Relaxed structures from a DFT study of Ag at the Σ13 (510)[001] symmetric tilt grain boundary in fcc Cu

They can include metastable forms and reference structures, such as a clean host or a free molecule. Learned potentials proposed many of the starting structures, and made any amorphous part.

A bicrystal and its third vector (AgCu203), relaxed in r2SCAN:
204
Lattice="10.727 0 0 0 9.1162 0 0 -0.0001 24.3707" pbc="T T T"
Cu 2.685 0.6 0.001
Cu 6.262 0.6 0.001
Cu 9.836 0.6 0.001
Cu 0.898 4.284 0.001
Cu 4.474 4.283 0.001
Cu 8.049 4.284 0.002
Cu 2.686 6.123 0.001
Cu 6.261 6.123 0.001
Cu 9.836 6.123 0.001
Cu 0.897 7.959 0.001
Cu 4.473 7.96 0.001
Cu 8.049 7.96 0.001
Cu 2.685 2.712 1.158
Cu 6.261 2.712 1.159
Cu 9.836 2.712 1.159
Cu 0.897 0.911 1.521
Cu 4.473 0.911 1.521
Cu 8.049 0.911 1.522
Cu 2.685 8.118 1.774
Cu 6.261 8.119 1.774
Cu 9.837 8.119 1.774
Cu 0.898 6.393 1.905
Cu 4.473 6.393 1.905
Cu 8.049 6.393 1.906
Cu 2.686 4.803 2.251
Cu 6.261 4.804 2.251
Cu 9.837 4.803 2.251
Cu 0.898 3.073 2.755
Cu 4.473 3.073 2.754
Cu 8.049 3.073 2.755
Cu 2.686 1.211 3.161
Cu 6.26 1.211 3.161
Cu 9.838 1.211 3.162
Cu 0.899 8.513 3.495
Cu 4.473 8.513 3.495
Cu 8.049 8.513 3.494
Cu 2.686 6.783 3.816
Cu 6.261 6.783 3.816
Cu 9.838 6.783 3.816
Cu 0.9 5.113 4.12
Cu 4.472 5.113 4.12
Cu 8.049 5.113 4.121
Cu 2.686 3.378 4.464
Cu 6.26 3.378 4.462
Cu 9.839 3.378 4.462
Cu 0.9 1.585 4.841
Cu 4.472 1.585 4.841
Cu 8.049 1.584 4.839
Cu 2.686 8.913 5.226
Cu 6.26 8.913 5.223
Cu 9.84 8.913 5.223
Cu 0.901 7.158 5.603
Cu 4.472 7.158 5.603
Cu 8.05 7.159 5.6
Cu 2.687 5.419 5.939
Cu 6.259 5.419 5.935
Cu 9.841 5.419 5.935
Cu 0.9 3.691 6.241
Cu 4.473 3.691 6.242
Cu 8.05 3.688 6.235
Cu 2.687 1.955 6.575
Cu 6.261 1.953 6.568
Cu 9.839 1.953 6.568
Cu 0.901 0.199 6.947
Cu 4.472 0.199 6.947
Cu 8.05 0.199 6.943
Cu 2.687 7.525 7.336
Cu 6.26 7.529 7.327
Cu 9.841 7.529 7.327
Cu 0.901 5.734 7.717
Cu 4.473 5.734 7.718
Cu 8.051 5.73 7.697
Cu 2.687 4.003 8.065
Cu 6.265 3.995 8.053
Cu 9.836 3.995 8.053
Cu 0.899 2.326 8.36
Cu 4.475 2.326 8.36
Cu 8.051 2.325 8.356
Cu 2.687 0.592 8.683
Cu 6.263 0.598 8.672
Cu 9.838 0.598 8.672
Cu 0.9 7.904 9.012
Cu 4.475 7.904 9.012
Cu 8.051 7.898 9.002
Cu 2.687 6.046 9.439
Cu 6.281 6.043 9.403
Cu 9.821 6.043 9.403
Cu 0.883 4.309 9.924
Cu 4.492 4.309 9.924
Cu 8.051 4.306 9.926
Cu 2.688 2.698 10.254
Cu 6.272 2.707 10.269
Cu 9.83 2.708 10.269
Cu 0.894 0.986 10.403
Cu 4.481 0.986 10.403
Cu 8.051 0.982 10.398
Cu 6.275 8.211 10.648
Cu 9.828 8.211 10.647
Cu 2.688 8.198 10.672
Cu 0.838 6.426 11.013
Cu 4.537 6.426 11.012
Cu 8.051 6.397 11.025
Cu 6.285 1.14 12.187
Cu 9.818 1.14 12.187
Cu 2.688 1.153 12.187
Cu 0.844 2.924 12.187
Cu 4.531 2.923 12.187
Cu 8.051 2.983 12.187
Ag 2.689 4.838 12.187
Cu 6.271 4.816 12.182
Cu 9.83 4.816 12.182
Cu 0.887 8.521 12.187
Cu 4.488 8.521 12.187
Cu 8.052 8.502 12.187
Cu 8.051 6.395 13.347
Cu 0.837 6.425 13.36
Cu 4.539 6.426 13.36
Cu 2.688 8.196 13.701
Cu 6.275 8.211 13.726
Cu 9.828 8.211 13.726
Cu 0.894 0.985 13.971
Cu 4.481 0.985 13.971
Cu 8.051 0.982 13.975
Cu 2.688 2.698 14.119
Cu 6.272 2.707 14.104
Cu 9.83 2.707 14.104
Cu 0.883 4.308 14.45
Cu 4.492 4.309 14.45
Cu 8.051 4.305 14.448
Cu 2.688 6.046 14.933
Cu 6.282 6.043 14.97
Cu 9.82 6.043 14.97
Cu 0.9 7.904 15.361
Cu 4.475 7.904 15.36
Cu 8.051 7.897 15.371
Cu 2.687 0.591 15.69
Cu 6.263 0.597 15.701
Cu 9.838 0.597 15.701
Cu 0.899 2.325 16.014
Cu 4.475 2.325 16.013
Cu 8.051 2.324 16.017
Cu 2.687 4.002 16.309
Cu 6.264 3.994 16.32
Cu 9.837 3.994 16.32
Cu 0.901 5.733 16.656
Cu 4.473 5.733 16.655
Cu 8.051 5.729 16.677
Cu 2.687 7.524 17.037
Cu 6.26 7.528 17.046
Cu 9.841 7.528 17.046
Cu 0.901 0.198 17.426
Cu 4.472 0.198 17.425
Cu 8.05 0.199 17.43
Cu 2.687 1.954 17.798
Cu 6.261 1.952 17.805
Cu 9.839 1.952 17.805
Cu 0.9 3.691 18.132
Cu 4.473 3.691 18.132
Cu 8.05 3.688 18.138
Cu 2.687 5.419 18.434
Cu 6.259 5.419 18.438
Cu 9.841 5.419 18.438
Cu 0.901 7.157 18.769
Cu 4.472 7.157 18.77
Cu 8.05 7.159 18.773
Cu 2.686 8.913 19.147
Cu 6.26 8.913 19.15
Cu 9.84 8.913 19.15
Cu 0.9 1.584 19.532
Cu 4.472 1.585 19.532
Cu 8.049 1.583 19.534
Cu 2.686 3.378 19.909
Cu 6.26 3.378 19.911
Cu 9.839 3.378 19.911
Cu 0.9 5.112 20.253
Cu 4.472 5.112 20.252
Cu 8.049 5.113 20.252
Cu 2.686 6.783 20.556
Cu 6.26 6.783 20.557
Cu 9.838 6.783 20.556
Cu 0.899 8.513 20.878
Cu 4.473 8.513 20.878
Cu 8.049 8.513 20.878
Cu 2.686 1.21 21.212
Cu 6.26 1.211 21.211
Cu 9.838 1.211 21.211
Cu 0.898 3.072 21.618
Cu 4.473 3.072 21.618
Cu 8.049 3.072 21.617
Cu 2.685 4.803 22.122
Cu 6.261 4.803 22.122
Cu 9.837 4.803 22.121
Cu 0.898 6.392 22.468
Cu 4.473 6.392 22.467
Cu 8.049 6.392 22.468
Cu 2.685 8.118 22.599
Cu 6.261 8.118 22.599
Cu 9.837 8.118 22.599
Cu 0.897 0.91 22.852
Cu 4.473 0.91 22.852
Cu 8.049 0.91 22.85
Cu 2.685 2.712 23.214
Cu 6.261 2.712 23.214
Cu 9.836 2.712 23.214

A bicrystal and its third vector (Cu204), relaxed in r2SCAN:
204
Lattice="10.727 0 0 0 9.1162 0 0 0 24.3426" pbc="T T T"
Cu 2.682 0.602 0
Cu 6.257 0.602 0
Cu 9.833 0.602 0
Cu 0.894 4.288 0
Cu 4.47 4.288 0
Cu 8.045 4.288 0
Cu 2.682 6.128 0
Cu 6.257 6.128 0
Cu 9.833 6.128 0
Cu 0.894 7.963 0
Cu 4.47 7.963 0
Cu 8.045 7.963 0
Cu 2.682 2.715 1.158
Cu 6.257 2.715 1.158
Cu 9.833 2.715 1.158
Cu 0.894 0.913 1.521
Cu 4.47 0.913 1.521
Cu 8.045 0.913 1.521
Cu 2.682 8.121 1.773
Cu 6.257 8.121 1.773
Cu 9.833 8.121 1.773
Cu 0.894 6.396 1.905
Cu 4.47 6.396 1.905
Cu 8.045 6.396 1.905
Cu 2.682 4.806 2.25
Cu 6.257 4.806 2.25
Cu 9.833 4.806 2.25
Cu 0.894 3.075 2.754
Cu 4.47 3.075 2.754
Cu 8.045 3.075 2.754
Cu 2.682 1.213 3.161
Cu 6.257 1.213 3.161
Cu 9.833 1.213 3.161
Cu 0.894 8.516 3.494
Cu 4.47 8.516 3.494
Cu 8.045 8.516 3.494
Cu 2.682 6.786 3.816
Cu 6.257 6.786 3.816
Cu 9.833 6.786 3.816
Cu 0.894 5.116 4.119
Cu 4.47 5.116 4.119
Cu 8.045 5.116 4.119
Cu 2.682 3.381 4.462
Cu 6.257 3.381 4.462
Cu 9.833 3.381 4.462
Cu 0.894 1.586 4.84
Cu 4.47 1.586 4.84
Cu 8.045 1.586 4.84
Cu 2.682 8.915 5.224
Cu 6.257 8.915 5.224
Cu 9.833 8.915 5.224
Cu 0.894 7.161 5.602
Cu 4.47 7.161 5.602
Cu 8.045 7.161 5.602
Cu 2.682 5.423 5.935
Cu 6.257 5.423 5.935
Cu 9.833 5.423 5.935
Cu 0.894 3.693 6.237
Cu 4.47 3.693 6.237
Cu 8.045 3.693 6.237
Cu 2.682 1.955 6.569
Cu 6.257 1.955 6.569
Cu 9.833 1.955 6.569
Cu 0.894 0.201 6.947
Cu 4.47 0.201 6.947
Cu 8.045 0.201 6.947
Cu 2.682 7.53 7.331
Cu 6.257 7.53 7.331
Cu 9.833 7.53 7.331
Cu 0.894 5.735 7.71
Cu 4.47 5.735 7.71
Cu 8.045 5.735 7.71
Cu 2.682 4 8.052
Cu 6.257 4 8.052
Cu 9.833 4 8.052
Cu 0.894 2.33 8.356
Cu 4.47 2.33 8.356
Cu 8.045 2.33 8.356
Cu 2.682 0.6 8.677
Cu 6.257 0.6 8.677
Cu 9.833 0.6 8.677
Cu 0.894 7.903 9.01
Cu 4.47 7.903 9.01
Cu 8.045 7.903 9.01
Cu 2.682 6.041 9.417
Cu 6.257 6.041 9.417
Cu 9.833 6.041 9.417
Cu 0.894 4.31 9.921
Cu 4.47 4.31 9.921
Cu 8.045 4.31 9.921
Cu 2.682 2.72 10.267
Cu 6.257 2.72 10.267
Cu 9.833 2.72 10.267
Cu 0.894 0.995 10.398
Cu 4.47 0.995 10.398
Cu 8.045 0.995 10.398
Cu 2.682 8.203 10.651
Cu 6.257 8.203 10.651
Cu 9.833 8.203 10.651
Cu 0.894 6.402 11.014
Cu 4.47 6.402 11.014
Cu 8.045 6.402 11.014
Cu 2.682 1.153 12.171
Cu 6.257 1.153 12.171
Cu 9.833 1.153 12.171
Cu 0.894 2.989 12.171
Cu 4.47 2.989 12.171
Cu 8.045 2.989 12.171
Cu 2.682 4.828 12.171
Cu 6.257 4.828 12.171
Cu 9.833 4.828 12.171
Cu 0.894 8.514 12.171
Cu 4.47 8.514 12.171
Cu 8.045 8.514 12.171
Cu 0.894 6.402 13.329
Cu 4.47 6.402 13.329
Cu 8.045 6.402 13.329
Cu 2.682 8.203 13.692
Cu 6.257 8.203 13.692
Cu 9.833 8.203 13.692
Cu 0.894 0.995 13.945
Cu 4.47 0.995 13.945
Cu 8.045 0.995 13.945
Cu 2.682 2.72 14.076
Cu 6.257 2.72 14.076
Cu 9.833 2.72 14.076
Cu 0.894 4.31 14.421
Cu 4.47 4.31 14.421
Cu 8.045 4.31 14.421
Cu 2.682 6.041 14.926
Cu 6.257 6.041 14.926
Cu 9.833 6.041 14.926
Cu 0.894 7.903 15.332
Cu 4.47 7.903 15.332
Cu 8.045 7.903 15.332
Cu 2.682 0.6 15.666
Cu 6.257 0.6 15.666
Cu 9.833 0.6 15.666
Cu 0.894 2.33 15.987
Cu 4.47 2.33 15.987
Cu 8.045 2.33 15.987
Cu 2.682 4 16.291
Cu 6.257 4 16.291
Cu 9.833 4 16.291
Cu 0.894 5.735 16.633
Cu 4.47 5.735 16.633
Cu 8.045 5.735 16.633
Cu 2.682 7.53 17.011
Cu 6.257 7.53 17.011
Cu 9.833 7.53 17.011
Cu 0.894 0.201 17.395
Cu 4.47 0.201 17.395
Cu 8.045 0.201 17.395
Cu 2.682 1.955 17.773
Cu 6.257 1.955 17.773
Cu 9.833 1.955 17.773
Cu 0.894 3.693 18.106
Cu 4.47 3.693 18.106
Cu 8.045 3.693 18.106
Cu 2.682 5.423 18.408
Cu 6.257 5.423 18.408
Cu 9.833 5.423 18.408
Cu 0.894 7.161 18.741
Cu 4.47 7.161 18.741
Cu 8.045 7.161 18.741
Cu 2.682 8.915 19.119
Cu 6.257 8.915 19.119
Cu 9.833 8.915 19.119
Cu 0.894 1.586 19.503
Cu 4.47 1.586 19.503
Cu 8.045 1.586 19.503
Cu 2.682 3.381 19.881
Cu 6.257 3.381 19.881
Cu 9.833 3.381 19.881
Cu 0.894 5.116 20.223
Cu 4.47 5.116 20.223
Cu 8.045 5.116 20.223
Cu 2.682 6.786 20.527
Cu 6.257 6.786 20.527
Cu 9.833 6.786 20.527
Cu 0.894 8.516 20.848
Cu 4.47 8.516 20.848
Cu 8.045 8.516 20.848
Cu 2.682 1.213 21.182
Cu 6.257 1.213 21.182
Cu 9.833 1.213 21.182
Cu 0.894 3.075 21.588
Cu 4.47 3.075 21.588
Cu 8.045 3.075 21.588
Cu 2.682 4.806 22.093
Cu 6.257 4.806 22.093
Cu 9.833 4.806 22.093
Cu 0.894 6.396 22.438
Cu 4.47 6.396 22.438
Cu 8.045 6.396 22.438
Cu 2.682 8.121 22.569
Cu 6.257 8.121 22.569
Cu 9.833 8.121 22.569
Cu 0.894 0.913 22.822
Cu 4.47 0.913 22.822
Cu 8.045 0.913 22.822
Cu 2.682 2.715 23.185
Cu 6.257 2.715 23.185
Cu 9.833 2.715 23.185

A bicrystal and its third vector (AgCu67), relaxed in r2SCAN:
68
Lattice="3.5757 0 0 0 9.1162 -0.0001 -0.0001 -0.0002 24.4307" pbc="T T T"
Cu 2.685 0.603 0.001
Cu 0.897 4.287 0.008
Cu 2.685 6.126 0
Cu 0.897 7.962 0.001
Cu 2.685 2.714 1.159
Cu 0.897 0.913 1.521
Cu 2.685 8.121 1.773
Cu 0.897 6.395 1.905
Cu 2.685 4.806 2.251
Cu 0.897 3.076 2.754
Cu 2.685 1.214 3.16
Cu 0.897 8.517 3.494
Cu 2.685 6.786 3.816
Cu 0.897 5.115 4.121
Cu 2.685 3.381 4.464
Cu 0.897 1.589 4.839
Cu 2.685 8.918 5.222
Cu 0.897 7.161 5.6
Cu 2.685 5.421 5.937
Cu 0.897 3.693 6.243
Cu 2.685 1.958 6.571
Cu 0.897 0.204 6.941
Cu 2.685 7.531 7.324
Cu 0.897 5.737 7.71
Cu 2.685 4.002 8.064
Cu 0.897 2.326 8.363
Cu 2.685 0.596 8.672
Cu 0.897 7.911 9.003
Cu 2.685 6.06 9.413
Cu 0.897 4.315 9.923
Cu 2.685 2.687 10.262
Cu 0.897 0.974 10.405
Cu 2.685 8.223 10.664
Cu 0.897 6.461 11.019
Cu 2.684 1.133 12.216
Cu 0.896 2.859 12.217
Ag 2.684 4.823 12.216
Cu 0.897 8.531 12.216
Cu 0.897 6.461 13.414
Cu 2.685 8.223 13.768
Cu 0.897 0.974 14.027
Cu 2.685 2.686 14.17
Cu 0.896 4.316 14.509
Cu 2.684 6.06 15.019
Cu 0.897 7.911 15.429
Cu 2.685 0.596 15.76
Cu 0.897 2.327 16.07
Cu 2.685 4.002 16.368
Cu 0.897 5.737 16.722
Cu 2.685 7.532 17.108
Cu 0.897 0.204 17.491
Cu 2.685 1.959 17.861
Cu 0.897 3.693 18.189
Cu 2.685 5.421 18.495
Cu 0.897 7.161 18.832
Cu 2.685 8.918 19.211
Cu 0.897 1.59 19.593
Cu 2.685 3.382 19.969
Cu 0.897 5.115 20.312
Cu 2.685 6.786 20.616
Cu 0.897 8.517 20.939
Cu 2.685 1.215 21.273
Cu 0.897 3.076 21.678
Cu 2.685 4.806 22.18
Cu 0.897 6.395 22.527
Cu 2.685 8.121 22.659
Cu 0.897 0.914 22.912
Cu 2.685 2.716 23.275

A bicrystal and its third vector (Cu68), relaxed in r2SCAN:
68
Lattice="3.5757 0 0 0 9.1162 0 0 0 24.3415" pbc="T T T"
Cu 2.682 0.602 0
Cu 0.894 4.286 0
Cu 2.682 6.127 0
Cu 0.894 7.962 0
Cu 2.682 2.714 1.158
Cu 0.894 0.912 1.521
Cu 2.682 8.121 1.773
Cu 0.894 6.396 1.905
Cu 2.682 4.806 2.25
Cu 0.894 3.075 2.754
Cu 2.682 1.213 3.161
Cu 0.894 8.515 3.494
Cu 2.682 6.786 3.816
Cu 0.894 5.116 4.119
Cu 2.682 3.381 4.461
Cu 0.894 1.586 4.84
Cu 2.682 8.915 5.224
Cu 0.894 7.161 5.602
Cu 2.682 5.423 5.935
Cu 0.894 3.693 6.236
Cu 2.682 1.955 6.569
Cu 0.894 0.201 6.947
Cu 2.682 7.53 7.331
Cu 0.894 5.736 7.71
Cu 2.682 4 8.052
Cu 0.894 2.33 8.355
Cu 2.682 0.601 8.676
Cu 0.894 7.903 9.01
Cu 2.682 6.041 9.417
Cu 0.894 4.31 9.921
Cu 2.682 2.721 10.266
Cu 0.894 0.995 10.397
Cu 2.682 8.204 10.65
Cu 0.894 6.402 11.013
Cu 2.682 1.154 12.171
Cu 0.894 2.989 12.171
Cu 2.682 4.83 12.171
Cu 0.894 8.514 12.171
Cu 0.894 6.402 13.329
Cu 2.682 8.204 13.692
Cu 0.894 0.995 13.944
Cu 2.682 2.721 14.075
Cu 0.894 4.31 14.421
Cu 2.682 6.041 14.925
Cu 0.894 7.903 15.332
Cu 2.682 0.601 15.665
Cu 0.894 2.33 15.986
Cu 2.682 4 16.29
Cu 0.894 5.736 16.632
Cu 2.682 7.53 17.01
Cu 0.894 0.201 17.395
Cu 2.682 1.955 17.773
Cu 0.894 3.693 18.105
Cu 2.682 5.423 18.407
Cu 0.894 7.161 18.739
Cu 2.682 8.915 19.118
Cu 0.894 1.586 19.502
Cu 2.682 3.381 19.88
Cu 0.894 5.116 20.222
Cu 2.682 6.786 20.526
Cu 0.894 8.515 20.847
Cu 2.682 1.213 21.18
Cu 0.894 3.075 21.587
Cu 2.682 4.806 22.092
Cu 0.894 6.396 22.437
Cu 2.682 8.121 22.568
Cu 0.894 0.912 22.821
Cu 2.682 2.714 23.184
